Relaxed structures from a DFT study of HF adsorbed on Si(100)-(2×1), with one OH and one H on each dimer, and every OH on the same side of the row

They can include metastable forms and reference structures, such as a clean host or a free molecule. Learned potentials proposed many of the starting structures, and made any amorphous part.

A slab (FH25O4Si56), relaxed in r2SCAN+rVV10 with the first 32 atoms held:
86
Lattice="10.8715 0 0 0 10.8715 0 0 0 28" pbc="T T F"
H 0.806 0.806 5.006
H 6.239 0.804 5
H 1.912 1.912 5.006
H 7.35 1.914 5
H 3.524 3.524 5.006
H 8.957 3.522 5
H 4.63 4.63 5.006
H 10.068 4.632 5
H 0.804 6.239 5
H 6.242 6.242 5.006
H 7.348 7.348 5.006
H 1.914 7.35 5
H 3.522 8.957 5
H 8.959 8.959 5.006
H 4.632 10.068 5
H 10.066 10.066 5.006
Si 0 0 5.928
Si 5.436 0 5.928
Si 2.718 2.718 5.928
Si 8.154 2.718 5.928
Si 0 5.436 5.928
Si 5.436 5.436 5.928
Si 2.718 8.154 5.928
Si 8.154 8.154 5.928
Si 4.077 1.359 7.287
Si 9.513 1.359 7.287
Si 1.359 4.077 7.287
Si 6.795 4.077 7.287
Si 4.077 6.795 7.287
Si 9.513 6.795 7.287
Si 1.359 9.513 7.287
Si 6.795 9.513 7.287
Si 8.132 0.025 8.643
Si 5.46 2.703 8.644
Si 10.848 2.74 8.645
Si 8.172 5.41 8.644
Si 2.696 5.46 8.644
Si 0.028 8.135 8.643
Si 5.412 8.176 8.644
Si 2.735 10.847 8.644
Si 1.351 1.353 9.925
Si 4.08 4.084 9.926
Si 6.785 6.785 9.922
Si 9.522 9.52 9.918
Si 6.799 1.368 10.078
Si 9.51 4.074 10.081
Si 1.365 6.8 10.081
Si 4.072 9.509 10.079
Si 2.737 2.696 11.225
Si 8.182 8.126 11.21
Si 10.868 0.001 11.264
Si 5.43 5.438 11.268
Si 5.433 0.006 11.458
Si 8.158 2.716 11.492
Si 0.007 5.431 11.466
Si 2.723 8.151 11.493
Si 6.883 9.436 12.649
Si 4.017 1.423 12.73
Si 1.44 3.989 12.681
Si 6.724 4.142 12.739
Si 9.457 6.856 12.723
Si 1.294 9.584 12.737
Si 9.577 1.29 12.768
Si 4.13 6.718 12.777
Si 2.22 0.507 13.945
Si 7.663 5.938 13.938
Si 5.976 7.668 13.896
Si 10.373 8.65 13.942
Si 8.631 10.331 13.936
Si 0.516 2.233 13.955
Si 4.933 3.216 13.952
Si 3.183 4.894 13.974
H 2.593 0.14 15.345
H 5.302 2.835 15.348
H 10.723 8.282 15.347
H 8.014 5.604 15.351
O 0.065 2.695 15.484
O 2.57 5.182 15.479
O 5.582 8.2 15.459
O 7.986 10.6 15.455
H 6.151 8.898 15.81
H 0.622 3.369 15.889
H 8.514 0.244 16.071
H 3.157 5.66 16.094
H 4.867 7.245 16.415
F 4.402 6.566 16.924
